Relaxed surfaces of HfTaSe (P4/nmm)

Miller indices refer to the conventional cell with roughly a = 3.5 Å, c = 10.4 Å. A slab's termination, or an adsorbate's site, needn't be the most stable one. Unless it was free, the lattice is the bulk crystal's, which may come from another functional.

A (110) slab (8 Hf, 8 Se and 8 Ta atoms), relaxed in RPBE:
24
Lattice="4.9402 0 0 0 10.1127 0 0 0 22.4104" pbc="T T F"
Se 0 3.246 6.919
Se 2.47 6.866 6.919
Hf 2.47 2.371 7.533
Hf 0 7.742 7.533
Ta 0 0.645 7.718
Ta 2.47 9.468 7.718
Hf 0 2.576 9.948
Se 2.47 3.704 9.895
Se 0 6.409 9.895
Hf 2.47 7.537 9.948
Ta 2.47 0.796 10.024
Ta 0 9.317 10.024
Ta 0 0.796 12.387
Ta 2.47 9.317 12.387
Hf 2.47 2.576 12.462
Se 0 3.704 12.516
Se 2.47 6.409 12.516
Hf 0 7.537 12.462
Ta 2.47 0.645 14.692
Ta 0 9.468 14.692
Hf 0 2.371 14.877
Hf 2.47 7.742 14.877
Se 2.47 3.246 15.492
Se 0 6.866 15.492

A (110) slab with O added as an adsorbate (16 Hf, 1 O, 16 Se and 16 Ta atoms), relaxed in RPBE with the first 24 atoms held:
49
Lattice="9.8805 0 0 0 10.1127 0 0 0 22.4104" pbc="T T F"
Se 0 3.246 5.669
Se 4.94 3.246 5.669
Se 2.47 6.866 5.669
Se 7.41 6.866 5.669
Hf 2.47 2.371 6.283
Hf 7.41 2.371 6.283
Hf 0 7.742 6.283
Hf 4.94 7.742 6.283
Ta 0 0.645 6.468
Ta 4.94 0.645 6.468
Ta 2.47 9.468 6.468
Ta 7.41 9.468 6.468
Se 2.47 3.704 8.645
Se 7.41 3.704 8.645
Se 0 6.409 8.645
Se 4.94 6.409 8.645
Hf 0 2.576 8.698
Hf 4.94 2.576 8.698
Hf 2.47 7.537 8.698
Hf 7.41 7.537 8.698
Ta 2.47 0.796 8.774
Ta 7.41 0.796 8.774
Ta 0 9.317 8.774
Ta 4.94 9.317 8.774
Ta 0.014 0.806 11.143
Ta 4.944 0.782 11.138
Ta 7.421 9.322 11.142
Hf 2.465 2.579 11.206
Hf 7.406 2.562 11.2
Se 4.94 3.703 11.246
Hf 0.002 7.547 11.206
Hf 4.934 7.508 11.225
Ta 2.471 9.329 11.176
Se 9.872 3.701 11.262
Se 2.46 6.406 11.257
Se 7.428 6.415 11.251
Ta 5.002 9.42 13.445
Ta 9.835 9.47 13.403
Ta 7.416 0.649 13.472
Ta 2.486 0.625 13.57
Hf 4.948 2.37 13.58
Hf 9.852 2.385 13.627
Hf 7.39 7.732 13.631
Hf 2.479 7.698 13.681
Se 4.983 6.631 14.022
Se 2.455 3.264 14.113
Se 9.879 6.868 14.249
Se 7.401 3.238 14.276
O 3.25 9.255 14.721

A (110) slab with O added as an adsorbate (16 Hf, 1 O, 16 Se and 16 Ta atoms), relaxed in RPBE with the first 24 atoms held:
49
Lattice="9.8805 0 0 0 10.1127 0 0 0 22.4104" pbc="T T F"
Se 0 3.246 5.669
Se 4.94 3.246 5.669
Se 2.47 6.866 5.669
Se 7.41 6.866 5.669
Hf 2.47 2.371 6.283
Hf 7.41 2.371 6.283
Hf 0 7.742 6.283
Hf 4.94 7.742 6.283
Ta 0 0.645 6.468
Ta 4.94 0.645 6.468
Ta 2.47 9.468 6.468
Ta 7.41 9.468 6.468
Se 2.47 3.704 8.645
Se 7.41 3.704 8.645
Se 0 6.409 8.645
Se 4.94 6.409 8.645
Hf 0 2.576 8.698
Hf 4.94 2.576 8.698
Hf 2.47 7.537 8.698
Hf 7.41 7.537 8.698
Ta 2.47 0.796 8.774
Ta 7.41 0.796 8.774
Ta 0 9.317 8.774
Ta 4.94 9.317 8.774
Ta 0.004 0.787 11.148
Ta 4.937 0.787 11.148
Ta 7.41 9.323 11.132
Hf 2.47 2.586 11.192
Hf 7.41 2.555 11.201
Se 2.47 6.389 11.239
Hf 0.002 7.54 11.22
Hf 4.938 7.54 11.22
Ta 2.47 9.313 11.158
Se 4.952 3.702 11.266
Se 9.869 3.702 11.266
Se 7.41 6.414 11.255
Ta 4.98 9.446 13.439
Ta 9.841 9.446 13.439
Ta 2.47 0.661 13.484
Ta 7.41 0.656 13.455
Hf 4.95 2.374 13.626
Hf 9.871 2.374 13.626
Hf 7.41 7.767 13.61
Hf 2.47 7.623 13.684
Se 2.47 3.292 14.105
Se 4.962 6.775 14.163
Se 9.859 6.775 14.163
Se 7.41 3.204 14.335
O 2.47 9.28 14.796
